Relaxed structures: amorphous SiO2/HfO2 with an oxide layer of 75% V and 25% Al

Each slab has the added oxide between SiO2 below and HfO2 above. Learned potentials melted, quenched and relaxed it. DFT then relaxed only its middle, for up to 12 steps.

A slab (Al2Hf24O114Si24V6), relaxed in r2SCAN:
170
Lattice="10.5 0 0 0 10.5 0 0 0 30" pbc="T T F"
O 4.05 3.231 5.454
O 6.595 4.036 5.527
O 1.349 4.02 5.707
O 7.47 6.649 5.717
O 6.12 1.372 5.864
O 3.249 5.728 5.937
O 5.039 7.69 5.872
Si 5.555 2.891 6.039
O 9.084 4.483 6.125
O 6.96 9.418 6.074
Si 2.902 4.169 6.187
Si 7.578 5.099 6.291
Si 6.583 7.89 6.353
O 8.576 0.774 6.545
Si 0.034 3.964 6.691
Si 3.808 7.034 6.701
Si 7.029 0.372 6.8
O 2.605 8.134 6.811
O 0.534 10.145 7.043
O 0.008 2.388 7.079
Si 9.966 0.881 7.355
O 5.448 2.96 7.645
Si 1.488 8.949 7.697
O 2.979 3.756 7.778
O 6.995 5.216 7.826
O 0.316 5.029 7.882
O 6.71 7.757 7.978
O 4.504 6.445 8.075
O 0.514 7.755 8.252
O 6.599 0.377 8.424
Si 6.077 6.374 8.545
Si 4.164 3.02 8.602
O 2.411 9.719 8.782
O 9.461 0.794 8.885
Si 0.559 6.25 8.893
O 3.743 1.508 9.01
O 2.032 6.026 9.572
Si 2.647 0.549 9.686
O 1.307 1.436 9.824
O 4.49 3.849 9.902
Si 6.507 0.062 9.996
O 6.002 6.071 10.13
O 9.99 6.143 10.137
O 5.26 9.544 10.142
Si 10.245 1.42 10.176
O 7.775 9.752 10.613
O 6.31 1.474 10.786
O 3.237 7.953 10.808
O 9.838 2.829 10.884
Si 5.136 4.916 10.902
Si 2.598 6.498 11.021
O 10.126 8.499 11.056
O 3.112 0.03 11.152
Si 4.098 9.234 11.212
O 9.91 0.491 11.458
Si 10.242 6.946 11.543
O 3.814 5.575 11.609
Si 9.077 9.614 11.55
O 6.179 4.055 11.791
O 1.284 6.6 11.998
Si 6.286 2.442 12.106
O 4.788 8.961 12.624
V 9.522 2.505 12.661
O 9.148 6.819 12.746
O 7.77 2.175 12.808
O 5.013 2.11 13.007
O 8.729 9.373 13.1
O 9.729 3.955 13.187
O 0.259 1.526 13.706
O 6.829 7.803 13.805
Si 8.45 7.916 13.78
Si 5.323 8.289 13.975
O 1.897 9.683 14.239
O 4.501 6.9 14.367
Al 4.327 2.382 14.566
V 1.328 0.642 14.766
O 2.818 1.528 15.048
O 4.319 4.071 15.085
O 4.695 9.244 15.128
O 1.137 7.329 15.319
O 8.938 7.783 15.279
Hf 2.867 8.037 15.528
O 5.474 1.515 15.575
O 7.876 3.442 15.637
O 10.2 4.796 15.708
V 4.743 5.593 15.752
O 8.342 0.648 15.89
Al 7.12 1.861 16.014
O 0.419 0.215 16.224
Hf 10.158 6.855 16.533
O 3.512 6.366 16.569
V 9.128 3.984 16.664
Hf 4.442 0.155 16.787
O 5.999 5.529 16.822
Si 9.543 0.832 16.94
O 9.943 2.416 17.035
O 2.883 9.23 17.121
O 8.62 5.665 17.306
O 1.246 5.71 17.448
O 5.981 9.867 17.57
O 6.899 2.114 17.726
O 3.564 1.406 17.976
O 0.052 7.931 18.259
O 9.07 0.289 18.44
O 8.589 3.789 18.746
O 3.228 4.208 18.708
O 0.889 3.761 18.93
V 1.866 5.438 18.91
Hf 7.29 5.53 18.921
O 2.726 7.098 18.942
O 7.916 7.496 18.943
O 1.182 0.401 18.97
Hf 1.78 8.968 19.001
Hf 2.156 2.184 19.168
Hf 7.066 9.404 19.155
V 7.227 2.225 19.378
O 5.447 5.904 19.688
O 6.547 0.816 19.904
O 6.279 3.584 19.854
O 0.438 5.833 20.095
Hf 9.592 7.497 20.2
O 5.691 8.638 20.156
Hf 9.938 3.867 20.323
Hf 10.059 0.394 20.359
Hf 4.395 4.128 20.367
Hf 4.205 7.43 20.381
O 0.416 9.022 20.537
O 3.009 9.058 20.61
O 0.543 2.132 20.682
O 8.558 2.167 20.696
O 3.304 2.428 20.737
O 8.426 5.626 20.673
O 8.475 9.325 20.732
O 3.133 5.616 20.886
O 4.369 0.446 22.445
O 9.617 0.446 22.439
O 4.366 3.942 22.446
O 9.615 3.943 22.441
O 4.364 7.44 22.44
O 9.613 7.441 22.434
O 1.839 0.445 22.639
O 7.086 0.441 22.636
O 1.836 3.943 22.64
O 7.085 3.94 22.639
O 1.832 7.443 22.629
O 7.083 7.442 22.628
Hf 2.953 2.195 22.93
Hf 8.201 2.192 22.923
Hf 2.949 5.694 22.924
Hf 8.2 5.692 22.918
Hf 2.95 9.192 22.921
Hf 8.2 9.191 22.916
Hf 0.363 0.442 24.026
Hf 5.614 0.439 24.03
Hf 0.361 3.943 24.029
Hf 5.613 3.941 24.031
Hf 0.361 7.442 24.021
Hf 5.613 7.44 24.024
O 4.315 2.195 24.41
O 6.758 2.189 24.45
O 9.564 2.195 24.401
O 1.505 5.695 24.447
O 4.314 5.695 24.401
O 6.758 5.693 24.445
O 9.562 5.697 24.397
O 1.507 9.189 24.446
O 4.316 9.191 24.396
O 6.759 9.188 24.446
O 9.565 9.193 24.391
O 1.506 2.193 24.453

A slab (Al2Hf24O114Si24V6), relaxed in r2SCAN:
170
Lattice="10.5 0 0 0 10.5 0 0 0 30" pbc="T T F"
O 5.556 5.339 5.452
O 2.915 6.08 5.479
O 3.831 10.454 5.491
O 4.749 7.971 5.573
O 6.627 9.704 5.595
O 1.243 9.675 5.726
O 7.293 3.114 6.004
Si 4.431 6.442 5.957
O 9.223 9.119 5.994
Si 5.069 9.499 6.031
O 1.045 4.351 6.113
O 0.517 7.113 6.111
Si 2.395 0.167 6.29
O 1.891 1.73 6.344
O 9.864 2.401 6.415
Si 1.555 5.878 6.368
Si 6.113 4.17 6.45
Si 0.204 8.68 6.503
Si 7.862 9.688 6.672
Si 0.844 2.901 6.849
O 4.822 3.277 6.923
Si 8.362 2.306 6.981
O 8.015 0.734 7.161
O 4.457 6.346 7.572
O 5.171 9.845 7.63
O 6.718 4.893 7.789
O 2.683 10.059 7.776
O 1.917 5.953 7.949
O 7.599 8.615 7.887
O 0.293 8.938 8.11
Si 4.509 2.993 8.502
O 8.348 3.036 8.452
O 0.941 3.118 8.462
Si 3.371 5.82 8.634
Si 4.021 10.445 8.612
O 3.85 1.557 8.701
Si 7.117 3.914 9.033
O 3.652 4.265 9.052
O 5.897 2.894 9.319
Si 7.61 8.323 9.449
Si 10.493 8.57 9.655
O 9.088 7.761 9.784
O 3.528 6.818 9.867
Si 0.873 3.176 10.102
O 6.558 7.258 10.061
O 4.347 9.873 10.058
O 7.448 9.728 10.221
O 1.006 7.487 10.285
O 7.288 4.763 10.37
O 10.147 2.184 10.545
O 10.452 9.975 10.472
O 0.665 4.743 10.565
O 2.155 2.546 10.934
Si 6.558 6.006 11.111
Si 0.891 6.2 11.286
Si 10.127 0.79 11.392
Si 3.726 6.81 11.472
O 5.043 5.857 11.679
Si 4.463 9.831 11.674
Si 7.562 9.912 11.827
O 4.01 8.31 12.038
O 8.639 0.62 12.065
O 2.337 6.176 12.05
O 3.453 0.48 12.208
Si 2.303 1.636 12.305
O 10.152 6.554 12.282
O 5.99 10.087 12.259
O 7.497 6.199 12.39
O 0.835 0.916 12.486
O 8.303 8.628 12.526
Si 8.737 7.09 12.848
O 2.686 2.579 13.575
O 8.815 6.866 14.462
O 3.33 7.016 14.506
O 4.874 1.777 14.877
V 3.493 2.629 15.206
O 7.402 1.243 15.258
O 3.604 4.49 15.291
O 9.16 9.396 15.354
V 3.221 6.112 15.785
V 8.474 7.859 15.842
V 8.75 0.529 15.947
O 2.453 1.52 15.987
O 10.175 1.459 16.037
O 6.803 8.082 16.143
O 1.459 5.944 16.181
Hf 5.854 1.515 16.749
O 9.545 4.334 16.897
O 4.232 7.063 17.008
Al 1.092 1.658 17.093
O 4.453 2.898 17.063
O 9.283 7.202 17.109
Al 5.371 8.486 17.081
O 4.921 10.197 17.065
V 0.599 4.843 17.252
O 7.205 3.061 17.389
O 8.167 0.247 17.491
O 1.382 3.371 17.491
V 8.46 3.541 18.349
O 0.774 0.81 18.579
O 9.259 2.143 18.756
O 2.948 5.118 18.822
O 0.381 5.556 18.807
O 5.581 8.423 18.848
O 5.67 1.464 18.865
O 8.236 5.316 18.926
O 3.109 1.615 18.975
O 5.442 5.167 19.003
O 3.056 8.645 18.989
O 0.208 8.652 19.044
Hf 4.14 3.456 19.093
O 8.239 8.689 19.056
Hf 9.495 10.351 19.224
Hf 4.078 6.803 19.273
Hf 9.347 7.02 19.339
Hf 4.098 10.392 19.255
O 7.733 3.36 20.151
Hf 1.54 1.652 20.436
O 7.916 0.107 20.531
Hf 1.514 5.019 20.512
Hf 6.779 5.2 20.457
Hf 1.596 8.626 20.486
Hf 6.798 8.671 20.48
Hf 6.708 1.69 20.554
O 2.728 3.383 20.629
O 2.627 6.824 20.704
O 7.873 6.936 20.789
O 2.653 10.405 20.753
O 5.341 3.345 20.9
O 0.253 3.387 20.904
O 5.351 6.936 20.924
O 5.363 10.332 20.886
O 0.094 10.488 20.944
O 0.101 6.867 20.958
O 1.271 1.644 22.592
O 6.521 1.644 22.59
O 1.273 5.144 22.595
O 6.522 5.146 22.592
O 1.276 8.639 22.597
O 6.523 8.642 22.593
O 9.244 1.643 22.785
O 3.995 1.652 22.786
O 9.245 5.147 22.788
O 3.993 5.154 22.788
O 3.995 8.649 22.788
O 9.247 8.643 22.788
Hf 5.11 3.403 23.074
Hf 10.36 3.395 23.075
Hf 5.112 6.901 23.076
Hf 10.364 6.895 23.08
Hf 5.11 10.4 23.074
Hf 10.361 10.394 23.075
Hf 7.772 1.643 24.175
Hf 2.524 1.65 24.176
Hf 7.775 5.144 24.177
Hf 2.524 5.151 24.18
Hf 2.527 8.648 24.181
Hf 7.776 8.643 24.177
O 6.478 3.398 24.549
O 1.229 10.4 24.55
O 6.477 10.398 24.549
O 1.228 3.4 24.55
O 3.671 3.402 24.6
O 8.92 3.392 24.598
O 1.233 6.895 24.555
O 3.676 6.902 24.607
O 6.483 6.896 24.55
O 8.925 6.896 24.605
O 3.671 10.402 24.599
O 8.92 10.394 24.599

A slab (Al2Hf24O114Si24V6), relaxed in r2SCAN:
170
Lattice="10.5 0 0 0 10.5 0 0 0 30" pbc="T T F"
O 7.792 6.409 5.487
O 9.318 0.576 5.6
O 6.5 4.325 5.64
O 5.131 6.697 5.595
O 0.735 9.336 5.624
O 4.4 3.028 5.677
O 9.634 3.344 5.771
O 7.236 1.981 5.925
O 1.735 3.892 5.862
O 2.828 7.731 5.884
O 10.344 5.91 5.978
Si 6.416 5.857 6.061
Si 5.953 2.95 6.242
O 9.013 8.357 6.24
Si 8.843 1.992 6.26
Si 9.833 9.723 6.337
Si 0.259 4.372 6.381
Si 9.035 6.769 6.442
Si 2.049 9.017 6.482
Si 3.193 3.701 6.59
O 2.794 10.474 6.589
Si 3.943 6.858 6.697
O 3.531 5.275 7.071
O 3.059 2.506 7.712
O 6.294 5.914 7.691
O 9.304 1.963 7.829
O 5.747 2.725 7.831
Si 2.815 0.906 7.942
O 4.352 7.884 7.934
O 9.842 10.011 7.937
O 0.318 4.396 8.008
O 8.743 6.346 8.015
O 1.593 8.544 7.964
O 1.346 0.961 8.633
Si 10.226 0.905 8.663
O 3.918 0.04 8.827
Si 7.461 5.685 8.793
O 7.516 4.09 9.11
Si 4.3 8.945 9.194
Si 6.226 3.114 9.292
Si 0.679 5.008 9.461
O 1.32 6.498 9.476
Si 1.55 8.102 9.521
O 5.767 8.787 9.902
O 9.636 1.156 10.13
O 6.55 1.744 10.081
O 5.056 3.878 10.127
O 3.035 8.442 10.117
O 7.194 6.355 10.219
O 1.629 3.966 10.288
O 9.808 5.123 10.325
O 0.395 8.931 10.352
O 8.319 9.228 11.155
Si 6.66 8.977 11.285
Si 6.32 1.333 11.644
Si 9.264 1.56 11.627
Si 9.9 9.184 11.633
Si 4.899 3.938 11.752
Si 7.051 6.154 11.829
O 5.87 10.303 11.828
Si 1.862 3.822 11.915
Si 9.721 4.713 11.89
O 9.507 3.098 11.972
O 7.814 1.321 12.236
O 3.395 4.282 12.204
O 6.585 7.655 12.242
O 5.358 2.458 12.307
O 5.914 5.09 12.266
O 10.168 0.332 12.371
O 1.662 2.328 12.465
O 8.464 5.576 12.453
O 0.716 4.856 12.55
O 10.349 8.171 12.768
Al 1.11 1.044 13.468
O 1.889 10.051 13.749
O 6.945 9.712 14.188
Hf 1.056 8.473 14.398
O 2.632 7.396 14.72
O 8.138 1.777 14.842
V 8.1 10.385 15.032
O 0.607 1.557 15.098
O 9.534 9.369 15.093
Al 3.782 7.592 16.032
O 8.429 4.355 16.085
O 3.721 9.442 16.203
V 8.02 2.676 16.284
O 1.209 3.765 16.325
O 1.03 9.149 16.408
O 9.488 7.004 16.647
O 5.408 7.325 16.575
V 0.797 2.295 16.666
O 7.772 10.188 16.685
O 6.514 2.366 16.95
V 2.39 10.038 16.982
O 2.333 1.345 17.192
O 9.441 2.083 17.15
Hf 9.338 8.981 17.295
V 9.068 5.52 17.351
O 2.715 7.016 17.39
O 10.322 4.949 18.282
O 4.828 5.416 18.378
O 7.79 5.817 18.422
Hf 5.932 7.023 18.426
O 10.21 10.304 18.495
O 7.843 8.453 18.627
O 2.507 9.58 18.575
O 0.79 2.533 18.823
O 4.199 3.101 18.849
O 0.739 7.832 18.937
Hf 6.038 2.16 18.999
O 7.855 3.264 19.034
V 2.37 7.299 19.006
O 4.254 7.934 19.21
O 4.601 0.684 19.338
O 7.446 0.726 19.345
Hf 9.318 1.713 19.356
Hf 2.704 1.859 19.378
O 2.357 5.709 19.801
Hf 4.361 4.724 20.123
Hf 0.579 4.466 20.257
Hf 0.623 9.505 20.329
O 6.096 5.876 20.437
Hf 7.889 9.519 20.38
Hf 4.07 9.573 20.404
Hf 7.747 4.752 20.502
O 2.277 0.367 20.622
O 5.941 3.289 20.734
O 9.531 5.553 20.664
O 9.559 0.338 20.78
O 9.634 3.072 20.81
O 2.46 3.331 20.76
O 2.39 8.327 20.789
O 9.501 8.372 20.84
O 5.994 8.965 20.817
O 0.727 1.499 22.443
O 4.225 1.5 22.443
O 7.726 1.5 22.444
O 0.727 6.75 22.435
O 4.228 6.751 22.435
O 7.729 6.751 22.436
O 0.728 4.026 22.633
O 4.224 4.026 22.63
O 7.726 4.027 22.632
O 0.727 9.277 22.632
O 4.232 9.279 22.631
O 7.73 9.28 22.629
Hf 2.475 2.908 22.925
Hf 5.975 2.911 22.922
Hf 9.476 2.911 22.924
Hf 2.479 8.163 22.915
Hf 5.98 8.163 22.916
Hf 9.478 8.162 22.918
Hf 0.728 0.246 24.026
Hf 4.23 0.246 24.025
Hf 7.729 0.247 24.026
Hf 0.728 5.498 24.02
Hf 4.226 5.499 24.018
Hf 7.727 5.499 24.02
O 2.475 1.539 24.401
O 5.973 1.543 24.398
O 9.479 1.541 24.398
O 2.478 4.349 24.45
O 5.975 4.353 24.444
O 9.476 4.351 24.447
O 2.476 6.791 24.388
O 5.978 6.794 24.39
O 9.48 6.792 24.392
O 2.48 9.597 24.445
O 5.982 9.6 24.447
O 9.476 9.598 24.45

A slab (Al2Hf24O114Si24V6), relaxed in r2SCAN:
170
Lattice="10.5 0 0 0 10.5 0 0 0 30" pbc="T T F"
O 3.676 7.601 5.422
O 5.307 5.463 5.637
O 3.082 10.198 5.556
O 2.122 2.226 5.719
O 2.661 4.949 5.712
O 0.123 4.007 5.914
O 5.762 9.239 5.929
Si 3.829 6.07 6.019
O 0.396 0.261 6.147
Si 4.127 9.036 6.101
O 7.866 4.524 6.171
O 7.292 7.121 6.162
O 8.358 9.813 6.226
Si 1.979 0.696 6.295
O 8.884 2.026 6.272
Si 1.704 3.715 6.275
Si 6.698 5.622 6.518
Si 9.169 3.607 6.596
Si 7.172 8.71 6.595
Si 9.377 0.523 6.724
O 3.804 6.419 7.602
O 4.008 9.13 7.718
O 2.336 0.606 7.889
O 1.901 3.538 7.878
O 6.119 5.39 8.07
O 9.402 3.874 8.181
O 7.287 8.563 8.229
O 9.405 0.626 8.351
O 8.967 6.445 8.465
Si 3.455 10.267 8.713
Si 4.685 5.792 8.793
Si 9.754 5.168 9.086
O 0.86 5.498 9.138
Si 8.414 7.812 9.139
O 4.608 0.813 9.236
Si 2.038 4.351 9.241
O 9.709 8.795 9.23
O 3.633 4.696 9.421
Si 9.628 10.328 9.745
O 2.715 9.476 9.911
O 4.898 6.77 10.069
O 1.686 3.364 10.448
O 0.487 0.245 10.504
O 9.246 4.827 10.56
O 8.156 7.482 10.716
Si 4.46 1.127 10.849
O 8.45 10.446 10.89
Si 1.921 10.298 11.077
O 2.9 1.082 11.31
O 5.078 10.259 11.416
O 5.06 2.512 11.466
Si 4.519 6.631 11.652
O 0.338 7.308 11.686
O 2.946 6.876 12.036
Si 9.218 7.376 11.976
Si 1.578 3.402 12.061
Si 9.539 4.693 12.147
O 5.053 5.165 12.139
O 0.648 4.689 12.44
O 5.373 7.78 12.402
O 1.856 9.315 12.359
Si 4.592 3.67 12.536
Si 8.356 10.102 12.509
Si 1.642 7.711 12.579
O 0.93 2.084 12.656
O 8.941 3.353 12.717
O 3.012 3.696 12.722
Si 5.421 9.357 12.676
O 8.883 6.03 12.802
O 9.065 8.691 12.856
O 6.859 9.896 13.094
O 9.03 0.671 13.424
Al 9.904 2.104 13.432
O 4.373 9.7 13.912
O 5.134 3.298 14.062
O 1.432 7.528 14.224
O 8.048 2.822 14.954
O 6.962 5.773 15.123
O 0.039 1.916 15.157
O 3.025 1.791 15.283
V 4.608 2.379 15.466
O 6.179 8.55 15.507
V 5.129 9.79 15.495
O 5.668 1.04 15.662
V 7.98 4.419 15.823
O 9.482 4.886 15.79
V 1.408 8.049 15.95
O 1.372 9.797 16.026
V 8.948 1.83 16.171
O 8.379 0.37 16.341
Hf 1.465 1.199 16.416
V 6.682 6.736 16.589
O 2.713 7.535 16.806
O 4.071 9.584 16.764
O 4.53 3.191 16.932
O 0.167 7.691 17.089
O 7.954 2.987 17.205
O 7.819 7.856 17.187
O 5.179 6.982 17.336
O 7.332 5.317 17.448
O 10.358 1.967 17.547
O 2.334 1.683 18.293
Hf 4.096 8.32 18.534
O 5.705 9.764 18.698
O 9.337 9.837 18.785
O 2.213 4.293 18.921
O 9.458 4.436 18.867
O 5.477 4.547 18.948
Hf 7.525 8.746 18.94
O 2.195 9.271 18.855
Hf 3.974 3.131 19.008
Hf 7.361 3.598 18.975
Hf 0.319 8.342 19.031
Hf 0.539 3.162 19.073
O 5.918 2.115 19.235
O 8.97 7.484 19.709
O 3.59 6.747 19.82
O 6.166 7.515 19.767
O 8.483 2.199 19.938
O 0.863 6.674 20.005
Hf 2.258 0.333 20.21
Hf 5.563 0.472 20.31
Hf 9.351 0.558 20.383
O 0.634 1.628 20.366
O 3.799 1.651 20.42
Al 2.261 5.523 20.388
Hf 9.48 5.692 20.376
Hf 5.399 5.85 20.39
O 7.481 4.847 20.706
O 3.991 9.638 20.729
O 7.465 9.999 20.735
O 0.506 9.613 20.802
O 0.575 4.383 20.873
O 3.814 4.434 20.856
O 5.727 0.388 22.446
O 9.218 0.388 22.448
O 2.227 0.386 22.452
O 2.229 5.637 22.456
O 5.731 5.64 22.458
O 9.22 5.638 22.46
O 2.231 3.108 22.645
O 9.226 3.112 22.648
O 2.23 8.358 22.648
O 9.229 8.358 22.648
O 5.728 3.111 22.65
O 5.733 8.358 22.651
Hf 0.48 4.225 22.937
Hf 3.98 4.225 22.939
Hf 7.478 4.228 22.942
Hf 0.479 9.473 22.933
Hf 3.982 9.472 22.932
Hf 7.479 9.474 22.932
Hf 2.229 1.636 24.035
Hf 5.728 1.634 24.035
Hf 9.226 1.637 24.034
Hf 2.231 6.888 24.04
Hf 5.731 6.887 24.044
Hf 9.229 6.888 24.044
O 0.472 0.341 24.405
O 3.981 0.338 24.405
O 7.474 0.341 24.406
O 0.481 5.591 24.412
O 3.98 5.59 24.414
O 7.477 5.591 24.422
O 0.48 2.781 24.457
O 3.977 2.78 24.464
O 7.477 2.783 24.464
O 0.48 8.034 24.462
O 3.98 8.033 24.462
O 7.482 8.036 24.466

A slab (Al2Hf24O114Si24V6), relaxed in r2SCAN:
170
Lattice="10.5 0 0 0 10.5 0 0 0 30" pbc="T T F"
O 2.317 4.683 5.393
O 4.77 3.497 5.587
O 10.159 4.002 5.556
O 4.715 6.122 5.664
O 7.372 3.883 5.946
Si 3.841 4.795 5.986
O 1.594 2.268 6.167
Si 1.159 3.825 6.182
O 6.919 7.622 6.198
O 6.469 1.469 6.419
O 2.811 0.039 6.54
Si 6.066 3.047 6.47
Si 8.874 3.632 6.507
O 8.157 9.908 6.54
Si 5.41 7.195 6.674
O 4.389 8.449 6.742
O 8.982 2.022 6.801
O 9.612 7.793 6.954
Si 7.846 0.887 7.096
Si 8.081 8.376 7.082
Si 2.26 1.358 7.316
Si 3.17 9.232 7.433
O 3.602 4.779 7.585
O 1.856 8.238 7.599
O 1.033 4.197 7.769
O 8.996 4.578 7.83
O 5.712 3.369 8.042
O 3.384 2.216 8.128
Si 0.318 7.854 8.075
O 5.585 6.609 8.189
O 1.217 0.791 8.419
Si 4.162 3.597 8.527
O 7.567 8.204 8.641
O 7.768 0.681 8.682
Si 10.361 4.846 8.683
O 0.245 6.421 8.849
O 3.718 9.927 8.809
O 10.392 9.069 9.051
Si 6.718 6.972 9.308
Si 0.685 10.369 9.606
O 7.743 5.81 9.754
O 5.911 10.096 9.915
O 3.969 3.935 10.086
Si 7.149 0.565 10.16
O 9.999 4.504 10.23
Si 4.362 10.119 10.26
O 10.345 0.84 10.608
O 5.863 7.242 10.645
O 1.786 9.639 10.574
O 3.784 0.987 10.869
O 6.687 1.913 10.86
Si 8.686 5.212 10.946
O 8.121 10.229 11.177
O 4.328 9.085 11.531
Si 3.658 3.976 11.677
Si 9.493 0.202 11.84
O 7.963 4.116 11.812
O 2.84 5.356 11.977
O 8.998 6.487 11.967
Si 5.42 7.97 12.004
Al 6.627 3.114 12.072
Si 1.505 9.382 12.156
O 2.71 2.773 12.266
Si 3.303 1.244 12.393
O 10.397 9.49 12.444
O 5.064 3.83 12.485
O 1.973 7.888 12.521
O 6.78 8.303 12.837
O 2.214 0.139 12.908
Si 2.95 6.673 12.899
O 9.192 1.258 13.034
O 4.505 7.059 12.989
V 8.014 7.074 13.341
O 4.553 1.231 13.391
O 6.927 2.462 13.776
O 7.164 5.829 13.805
Si 8.277 1.71 14.259
O 2.448 6.296 14.418
Hf 5.052 2.482 14.843
O 8.92 7.569 14.762
O 1.188 3.827 15.075
O 9.139 2.7 15.216
O 7.821 0.5 15.253
O 3.967 4.121 15.283
V 2.498 4.94 15.467
O 3.712 1.2 15.795
V 10.3 3.58 16.127
O 5.029 9.175 16.273
O 9.655 5.081 16.544
O 6.031 2.322 16.551
Hf 8.938 6.99 16.687
O 6.8 6.443 16.808
V 3.918 10.39 16.828
O 9.899 10.382 16.918
V 8.311 10.489 16.866
O 2.213 5.522 16.975
O 7.712 8.863 17.02
Al 6.07 8.033 17.086
O 2.435 9.685 17.193
O 0.279 2.772 17.486
O 0.221 7.549 17.488
O 4.594 0.594 18.284
O 7.762 0.891 18.343
Hf 6.127 2.454 18.496
O 5.098 4.218 18.525
O 7.609 3.93 18.655
O 8.329 6.901 18.665
O 5.479 7.59 18.678
Hf 1.174 8.96 18.69
O 1.777 0.964 18.837
O 2.33 3.823 18.823
O 2.688 7.528 18.762
Hf 6.488 5.771 18.868
Hf 1.368 5.886 18.917
V 1.213 2.458 19.291
O 10.455 4.622 19.519
O 9.919 9.609 19.564
O 0.387 7.327 19.996
O 10.116 2.107 20.059
Hf 3.688 0.471 20.219
Hf 8.659 0.519 20.228
O 4.826 2.262 20.179
Hf 3.86 4.108 20.218
Hf 4.043 7.649 20.228
Hf 8.809 3.928 20.253
Hf 9 7.751 20.277
O 5.051 5.824 20.442
O 2.259 9.422 20.541
O 4.835 9.454 20.506
O 7.58 2.244 20.698
O 2.473 5.712 20.651
O 7.792 5.743 20.705
O 7.701 9.319 20.749
O 2.282 2.375 20.77
O 8.812 0.547 22.366
O 3.56 0.554 22.358
O 3.558 4.056 22.363
O 8.809 4.053 22.366
O 3.554 7.563 22.361
O 8.806 7.552 22.365
O 1.035 0.555 22.553
O 6.286 0.553 22.559
O 1.033 4.056 22.554
O 6.286 4.054 22.56
O 1.03 7.556 22.554
O 6.281 7.554 22.557
Hf 2.151 2.305 22.844
Hf 2.147 5.807 22.845
Hf 2.15 9.306 22.843
Hf 7.399 9.304 22.85
Hf 7.401 2.303 22.852
Hf 7.398 5.806 22.851
Hf 4.814 0.552 23.944
Hf 10.069 0.551 23.946
Hf 4.814 4.053 23.947
Hf 10.066 4.053 23.947
Hf 4.811 7.555 23.945
Hf 10.064 7.554 23.947
O 3.522 2.306 24.315
O 8.775 2.305 24.322
O 3.518 5.809 24.316
O 8.772 5.806 24.32
O 3.521 9.31 24.316
O 8.772 9.303 24.323
O 0.715 2.303 24.367
O 5.962 2.303 24.373
O 0.712 5.804 24.37
O 5.959 5.804 24.373
O 0.714 9.304 24.369
O 5.962 9.302 24.372
